Relaxed structures: amorphous Si52B48 oxynitride with 52% N

A learned potential made each cell by melting and quenching, and DFT then relaxed it at 0 K.

A cell of the glass, with its volume free (B19N29O27Si21), relaxed in r2SCAN+rVV10:
96
Lattice="10.5688 0 0 0 10.5688 0 0 0 10.5688" pbc="T T T"
O 1.016 0.051 0.004
B 1.424 3.479 0.02
B 9.212 9.081 0.1
O 4.234 0.922 0.305
O 9.913 7.932 0.432
O 6.922 1.14 0.549
O 2.571 6.21 0.496
N 9.198 4.958 0.58
O 4.897 5.056 0.566
Si 7.582 5.561 0.728
N 9.457 2.251 0.837
Si 5.951 7.896 1.089
N 9.176 10.134 1.06
Si 5.528 0.511 1.19
O 7.428 7.173 1.157
Si 8.346 1.043 1.287
O 5.875 9.496 1.277
N 0.877 3.602 1.364
Si 0.247 10.429 1.397
B 0.127 7.732 1.504
B 5.363 4.397 1.646
B 0.018 2.464 1.702
Si 10.389 4.899 1.901
N 6.744 4.577 1.952
N 0.519 6.5 2.04
Si 2.224 6.483 2.066
O 0.753 8.948 2.07
O 5.149 7.181 2.308
N 4.461 3.58 2.474
N 0.314 1.209 2.597
N 5.45 1.19 2.724
O 2.795 5.253 2.861
N 2.765 7.844 2.944
B 5.316 2.587 3.04
N 8.336 1.132 3.052
B 1.929 8.963 3.203
N 10.063 4.241 3.399
B 3.627 4.324 3.353
B 7.008 4.264 3.44
B 9.62 1.128 3.642
Si 4.356 7.743 3.62
Si 6.809 1.345 3.811
N 6.392 2.999 3.919
O 4.922 9.233 3.892
B 8.958 4.729 3.972
N 1.948 9.986 4.052
Si 1.27 0.882 4.189
N 7.746 5.1 4.304
O 2.322 2.036 4.61
N 3.638 4.347 4.816
N 10.24 0.998 4.928
B 5.738 9.586 4.898
N 6.522 0.227 5.016
N 4.593 6.866 5.095
B 3.848 5.634 5.446
Si 3.066 2.986 5.704
N 5.987 8.813 6.119
B 5.338 7.505 6.269
O 4.296 2.22 6.428
Si 9.612 1.067 6.579
O 8.947 2.57 6.621
Si 6.891 10.279 6.593
O 3.261 5.66 6.691
B 1.18 4.582 6.818
O 8.512 10.416 6.813
N 1.836 3.362 6.901
N 0.391 5.58 6.859
O 6.564 3.415 7.182
O 8.6 5.232 7.386
B 9.741 6.029 7.358
Si 5.503 2.232 7.521
Si 8.13 3.675 7.515
N 5.249 6.755 7.54
O 6.176 0.744 7.632
B 4.057 6.005 7.733
N 0.213 1.022 7.83
N 9.772 7.407 7.959
B 0.383 8.143 8.125
Si 1.224 2.387 8.198
O 7.4 7.768 8.277
N 1.3 9.006 8.396
B 8.658 8.112 8.546
N 2.437 1.298 8.823
Si 1.251 0.026 8.892
O 3.698 5.529 8.922
O 4.897 2.571 8.974
Si 6.235 6.879 8.951
O 8.37 3.239 9.073
O 8.788 9.201 9.398
N 0.516 3.363 9.477
O 6.968 5.623 9.736
Si 3.628 2.017 9.815
O 5.412 7.657 10.137
Si 9.482 3.507 10.202
N 2.86 3.446 10.4
Si 3.483 5.035 10.402

A cell of the glass, with its volume free (B20N30O27Si21), relaxed in r2SCAN+rVV10:
98
Lattice="10.6217 0 0 0 10.6217 0 0 0 10.6217" pbc="T T T"
O 4.963 8.461 0.015
N 0.201 4.347 0.127
Si 6.212 9.568 0.117
N 2.462 2.374 0.155
B 9.643 3.482 0.222
N 1.324 6.768 0.276
O 9.287 6.606 0.404
B 9.666 1.068 0.53
B 0.802 8.102 0.492
O 3.201 5.04 0.687
Si 0.037 5.836 0.925
B 8.205 9.785 1.02
O 6.651 2.102 1.146
N 9.473 2.336 1.085
N 9.499 10.426 1.266
N 6.944 10.136 1.636
N 0.782 8.503 1.912
Si 3.24 5.182 2.323
Si 6.859 1.083 2.425
Si 10.615 9.938 2.433
O 2.836 6.74 2.511
B 9.376 2.439 2.615
O 0.191 6.023 2.552
O 1.196 0.401 2.694
O 4.814 5.019 2.653
Si 1.322 7.17 2.934
O 2.232 4.192 3.04
N 8.337 1.51 3.237
O 5.536 1.198 3.323
N 10.204 3.217 3.348
O 9.727 9.765 3.79
Si 1.025 3.533 3.992
Si 1.974 0.675 4.107
Si 5.229 5.49 4.125
O 6.173 6.832 4.215
Si 8.857 0.41 4.427
B 4.75 1.15 4.43
N 3.612 0.238 4.458
O 1.791 2.192 4.544
O 1.526 7.236 4.569
O 6.072 4.325 4.849
O 3.828 5.749 4.938
O 7.476 10.416 4.982
N 1.43 10.098 5.259
O 4.952 2.041 5.438
O 1.017 4.451 5.367
B 6.786 6.934 5.433
Si 2.832 6.882 5.553
B 7.018 9.375 5.684
Si 3.041 9.843 5.723
O 9.751 0.752 5.771
N 7.641 8.052 5.773
N 3.733 8.263 5.838
B 6.083 4.623 6.197
O 5.868 9.616 6.35
N 9.723 6.105 6.4
Si 0.169 10.247 6.361
N 6.556 5.984 6.5
Si 0.672 5.351 6.626
B 5.311 2.361 6.7
Si 9.009 7.61 6.666
O 9.935 8.895 6.768
N 2.129 6.238 7.024
N 5.529 3.736 7.144
Si 4.688 8.879 7.165
O 5.538 1.297 7.543
N 3.438 10.076 7.46
O 8.114 3.991 7.764
Si 9.109 5.28 7.825
N 0.937 10.521 7.84
Si 6.541 6.595 8.106
N 0.051 4.697 8.156
N 5.417 7.883 8.334
B 2.329 10.404 8.287
B 2.674 6.057 8.354
N 8.368 6.945 8.41
B 5.369 4.158 8.554
B 6.164 1.261 8.716
B 7.929 3.327 8.985
O 6.068 5.347 8.998
N 7.149 2.198 9.255
N 2.156 4.956 9.277
N 4.601 3.437 9.412
B 0.733 4.604 9.386
N 3.4 6.852 9.376
Si 0.425 10.272 9.449
B 4.537 7.721 9.538
O 10.09 0.917 9.83
N 2.166 10.531 9.812
N 5.961 0.432 9.92
O 8.665 3.923 9.984
Si 9.027 7.824 9.96
N 10.587 8.683 9.977
Si 3.225 3.716 10.158
B 2.419 1.159 10.345
B 2.498 6.102 10.352
B 6.627 1.65 10.503
N 7.843 8.912 10.481

A cell of the glass, with its volume free (B19N29O27Si21), relaxed in r2SCAN+rVV10:
96
Lattice="10.3396 0 0 0 10.3396 0 0 0 10.3396" pbc="T T T"
O 6.838 3.943 0.078
Si 0.047 7.722 0.293
O 1.877 3.362 0.437
N 1.738 7.805 0.511
B 2.555 0.777 0.71
Si 2.45 6.274 0.688
O 6.21 1.268 0.875
O 5.988 6.801 0.875
N 9.5 9.066 0.937
Si 6.275 2.873 1.19
N 1.56 10.188 1.166
Si 5.04 0.173 1.289
B 2.163 8.854 1.413
N 9.547 6.79 1.49
N 3.645 1.08 1.594
Si 10.303 0.018 1.723
O 4.796 3.417 1.676
O 9.567 1.476 1.766
B 8.836 8.057 1.769
Si 1.568 4.044 1.914
O 10.263 4.145 2.034
N 2.245 5.547 2.096
O 3.129 8.5 2.287
Si 6.695 6.782 2.356
Si 3.808 2.43 2.589
N 7.274 2.988 2.583
N 7.651 5.406 2.647
Si 9.403 5.439 2.56
N 7.679 8.166 2.575
N 5.391 9.581 2.724
O 2.324 3.001 2.934
Si 8.503 1.871 2.979
B 6.942 4.297 3.171
O 7.825 0.433 3.286
O 0.125 9.997 3.301
N 5.303 6.845 3.356
Si 4.338 8.345 3.369
Si 6.939 9.468 3.461
O 4.638 2.082 3.952
N 5.848 4.507 4.142
N 9.909 5.633 4.203
B 5.166 5.762 4.257
N 9.216 2.482 4.422
O 1.453 7.573 4.536
B 10.089 9.802 4.574
O 3.686 8.162 4.829
Si 10.288 7.142 4.852
O 9.51 8.56 4.868
Si 5.502 3.009 4.968
N 6.648 9.094 5.056
B 10.291 1.953 5.262
O 6.991 2.522 5.377
B 8.269 3.072 5.393
Si 2.649 6.865 5.428
O 4.347 5.933 5.454
N 0.045 0.506 5.556
Si 0.251 4.702 5.647
O 1.871 5.323 5.599
B 6.394 8.124 5.828
N 0.693 2.955 5.995
O 4.608 3.128 6.315
N 8.698 4.153 6.273
O 10.266 6.521 6.467
B 0.737 0.103 6.747
B 5.064 6.184 6.681
N 6.174 7.082 6.731
O 2.667 7.429 7.01
N 0.819 9.021 7.15
B 1.346 2.515 7.215
O 8.509 8.011 7.296
B 7.817 4.417 7.358
N 1.503 1.075 7.51
Si 10.08 7.777 7.541
B 2.186 8.622 7.492
Si 5.024 3.716 7.768
N 4.636 5.414 7.799
N 6.711 3.577 7.959
Si 7.408 7.057 8.025
O 1.722 3.478 8.122
N 2.888 9.489 8.415
N 7.818 5.473 8.479
B 2.312 0.489 8.573
B 3.895 6.149 8.791
O 8.133 0.211 8.896
O 4.149 3.148 9.019
B 7.069 4.348 9.147
O 10.221 7.276 9.077
B 7.618 9.463 9.073
N 4.287 7.49 9.179
N 7.044 8.202 9.272
B 3.869 8.886 9.272
Si 2.657 3.748 9.411
N 2.912 5.472 9.602
O 2.58 1.163 9.727
Si 5.61 7.939 10.149
N 4.763 9.433 10.333

A cell of the glass, with its volume free (B21N31O29Si22), relaxed in r2SCAN+rVV10:
103
Lattice="10.63 0 0 0 10.63 0 0 0 10.63" pbc="T T T"
B 2.522 2.442 0.013
N 3.14 3.724 0.085
N 3.252 1.184 0.334
O 9.329 2.897 0.322
B 4.576 3.63 0.397
O 10.532 0.729 0.671
O 0.251 7.198 0.777
N 1.952 9.235 0.836
N 9.275 5.443 1.016
O 5.935 6.96 1.216
O 5.172 4.404 1.321
Si 2.633 0.025 1.395
B 9.82 6.78 1.545
Si 9.544 3.884 1.626
B 2.898 8.576 1.733
O 2.908 7.236 1.875
Si 0.045 1.418 2.134
N 0.402 3.13 2.182
Si 5.682 5.68 2.163
N 3.681 9.676 2.369
O 1.532 0.733 2.54
N 9.342 7.502 2.675
O 8.593 3.472 2.912
O 9.382 1.026 3.022
O 2.469 4.879 2.985
O 7.022 5.363 2.977
Si 3.086 6.343 3.218
O 4.672 6.105 3.347
Si 1.219 3.964 3.474
B 8.894 7.934 3.797
O 5.933 0.079 3.852
Si 4.392 10.192 3.869
B 1.936 1.013 3.984
Si 8.808 2.251 3.995
N 3.417 0.947 4.174
N 0.195 5.027 4.227
B 7.252 4.988 4.247
N 1.836 2.612 4.399
O 2.539 7.221 4.462
B 6.913 0.682 4.576
B 9.684 5.427 4.637
N 7.214 2.092 4.653
B 3.237 2.208 4.791
N 0.983 0.564 5.012
N 8.368 5.641 4.969
N 4.263 8.929 5.023
O 9.992 2.483 5.054
N 8.269 8.106 5.055
B 2.862 8.411 5.086
N 6.261 4.433 5.164
O 7.848 10.61 5.257
B 0.67 1.997 5.37
B 7.643 6.842 5.368
O 3.982 2.79 5.724
B 5.559 5.57 5.681
O 1.879 9.07 5.721
N 6.252 6.836 5.771
Si 6.787 3.078 6.036
O 4.249 5.407 6.044
B 1.215 10.234 6.018
Si 7.858 9.344 6.221
Si 5.251 8.22 6.272
B 3.47 6.318 6.705
O 8.2 3.29 6.836
N 1.012 2.25 6.869
B 4.269 3.047 7.03
O 2.197 5.989 6.952
N 6.355 9.246 7.117
N 4.045 7.527 7.258
O 8.942 9.525 7.335
N 5.636 2.754 7.371
B 1.986 2.949 7.408
N 0.652 10.452 7.371
N 10.578 7.419 7.515
B 0.283 1.188 7.654
N 3.136 3.466 7.923
Si 10.36 9.014 7.941
Si 1.227 6.627 8.133
Si 8.756 3.083 8.332
N 9.93 1.785 8.566
Si 6.038 2.07 8.929
O 9.071 4.585 8.937
Si 6.169 9.562 8.888
Si 3.814 7.453 8.969
O 7.58 2.32 9.135
O 1.313 5.197 9.073
N 5.363 0.443 9.265
Si 2.822 4.631 9.302
O 3.949 5.816 9.308
N 2.109 7.741 9.257
N 5.34 8.132 9.543
O 7.658 9.64 9.601
N 10.142 9.062 9.677
B 8.702 8.703 9.822
O 1.295 2.412 10.043
O 6.832 5.433 9.963
N 8.182 7.375 10.048
Si 8.505 5.629 10.078
Si 10.383 1.903 10.182
B 4.569 1.229 10.28
N 5.205 2.535 10.324
Si 6.473 7.034 10.311
Si 0.917 8.328 10.439

A cell of the glass, with its volume free (B19N29O27Si21), relaxed in r2SCAN+rVV10:
96
Lattice="10.5773 0 0 0 10.5773 0 0 0 10.5773" pbc="T T T"
Si 7.121 6.054 0.257
B 1.594 9.735 0.312
B 2.274 1.56 0.354
N 7.708 4.445 0.352
N 10.107 2.976 1.243
B 3.731 3.195 1.225
B 10.525 1.617 1.351
O 9.74 0.516 1.462
Si 8.456 3.42 1.534
N 1.434 1.714 1.592
N 7.14 7.054 1.617
O 4.933 2.731 1.718
N 1.57 9.673 1.73
O 7.564 9.621 1.849
N 7.575 1.947 1.962
Si 1.146 3.51 1.953
N 2.824 4.08 1.955
B 6.954 8.444 2.13
Si 8.348 0.406 2.337
N 4.809 5.573 2.353
O 1.004 7.354 2.471
B 3.527 5.173 2.749
B 1.583 8.585 2.7
Si 6.082 2.252 2.758
Si 5.902 6.654 2.784
Si 1.944 0.236 2.97
N 8.384 4.369 2.968
N 0.362 4.64 2.977
O 5.921 8.289 3.106
O 3.322 1.042 3.263
Si 1.13 6.078 3.476
O 5.778 0.876 3.598
B 9.646 4.429 3.637
B 7.193 4.482 3.763
N 2.774 5.788 3.824
N 2.226 9.199 3.851
N 8.793 0.169 3.994
O 0.852 1.007 3.965
N 6.275 3.449 4.047
O 6.856 5.862 4.204
O 8.336 7.955 4.288
Si 4.386 0.73 4.427
Si 10.254 0.559 4.941
O 9.594 4.337 4.995
B 3.093 8.942 4.959
Si 8.696 9.364 5.012
N 0.733 6.413 5.112
O 4.059 9.955 5.239
Si 7.599 6.904 5.303
Si 2.462 6.267 5.438
N 4.416 2.034 5.603
Si 5.718 3.189 5.665
N 10.286 9.578 5.672
N 3.125 7.796 5.864
Si 10.149 5.541 5.964
O 10.025 1.66 6.127
O 6.46 7.599 6.185
O 8.698 6.251 6.263
O 5.368 4.565 6.44
O 6.923 2.493 6.5
N 8.017 9.377 6.635
B 3.632 1.75 6.704
N 2.788 5.104 6.698
B 6.864 8.631 7.086
N 0.292 4.979 7.342
Si 9.653 9.423 7.276
B 9.608 1.301 7.393
B 1.701 4.685 7.525
Si 4.299 5.101 7.57
Si 3.324 7.83 7.589
N 2.895 1.418 7.702
B 7.558 2.702 7.68
O 8.607 1.923 8.028
O 10.107 0.196 8.057
N 4.542 6.704 8.077
O 1.891 7.304 8.175
O 9.996 8.151 8.192
N 6.151 8.69 8.32
N 3.688 9.287 8.318
O 7.179 3.642 8.605
B 5.786 7.236 8.637
B 5.088 9.621 8.61
O 4.164 4.018 8.784
Si 3.341 0.297 8.875
N 1.759 4.095 8.893
Si 0.165 4.766 9.022
Si 0.636 7.609 9.124
O 5.028 0.32 9.178
O 9.412 3.956 9.342
B 3.007 3.561 9.401
N 6.659 6.453 9.377
B 8.066 4.037 9.561
O 0.14 6.207 9.808
N 2.255 0.314 10.238
O 1.051 8.708 10.189
N 3.152 2.651 10.541

A cell of the glass, with its volume free (B20N30O27Si21), relaxed in r2SCAN+rVV10:
98
Lattice="10.5248 0 0 0 10.5248 0 0 0 10.5248" pbc="T T T"
B 2.427 5.208 0.01
N 9.441 3.97 0.204
B 5.024 7.666 0.249
O 2.096 9.206 0.209
N 7.657 2.683 0.34
Si 0.838 10.247 0.405
B 0.093 4.703 0.509
N 5.414 3.715 0.636
N 5.992 6.609 0.568
B 6.319 2.534 0.842
N 4.83 9.041 0.842
B 8.184 3.915 0.921
Si 7.402 7.58 1.025
O 2.52 5.972 1.136
O 8.893 7.115 1.51
Si 5.879 5.197 1.574
O 5.908 1.548 1.728
N 0.211 5.345 1.789
N 7.674 4.824 1.924
N 0.293 10.492 2.016
B 1.513 5.968 2.063
Si 9.155 5.771 2.391
N 6.74 7.996 2.504
Si 5.261 8.906 2.503
O 8.212 0.982 2.749
O 1.85 1.824 2.751
B 0.859 0.941 2.946
N 4.899 5.535 3.029
Si 9.492 0.085 3.143
Si 6.613 1.007 3.1
O 3.584 3.575 3.222
O 4.038 8.158 3.281
N 1.937 6.368 3.368
N 6.07 10.001 3.634
Si 3.661 6.642 3.716
B 4.572 4.324 3.797
Si 2.272 2.907 3.891
Si 7.344 8.743 3.876
O 8.874 9.297 3.857
N 9.596 5.994 4.048
O 0.016 0.961 4.068
O 6.33 2.021 4.311
O 1.105 3.97 4.27
Si 0.778 5.587 4.372
O 7.431 7.568 5.038
O 2.798 2.154 5.184
N 5.065 4.093 5.151
Si 8.454 6.327 5.288
N 3.662 6.471 5.472
O 7.774 4.892 5.61
Si 5.759 2.611 5.702
B 3.497 1.241 5.882
N 1.026 6.152 5.942
O 2.949 0.012 6.009
Si 4.384 5.111 6.331
Si 2.361 7.026 6.51
N 4.717 1.552 6.603
O 6.991 2.948 6.703
O 9.308 6.688 6.7
B 7.574 4.175 6.796
B 0.021 5.898 6.887
O 1.952 8.541 6.97
O 3.31 4.109 7.063
Si 2.373 10.041 7.43
N 5.257 5.724 7.687
O 1.127 0.484 7.865
N 7.724 4.842 8.049
N 10.389 5.165 8.041
O 2.668 6.413 7.962
B 6.643 5.839 8.065
B 3.009 3.408 8.2
Si 4.629 1.238 8.345
N 1.554 3.156 8.352
Si 8.869 6.181 8.399
O 6.333 9.252 8.361
O 8.237 0.049 8.475
N 7.307 7.012 8.477
B 6.895 10.481 8.613
N 3.616 10.319 8.669
B 0.843 4.386 8.752
Si 4.036 6.211 8.799
O 6.116 1.012 8.956
Si 0.892 1.711 8.959
N 4.069 2.708 9.043
B 7.069 8.284 8.991
B 9.278 0.355 9.298
O 9.735 7.376 9.288
N 9.711 1.764 9.353
N 4.176 7.657 9.64
N 3.643 4.917 9.817
B 9.239 8.523 9.86
N 9.984 9.8 9.97
B 4.453 3.697 10.064
N 1.146 4.803 10.104
Si 3.601 9.234 10.069
B 8.969 2.684 10.159
N 7.796 8.602 10.245
O 1.476 1.133 10.378
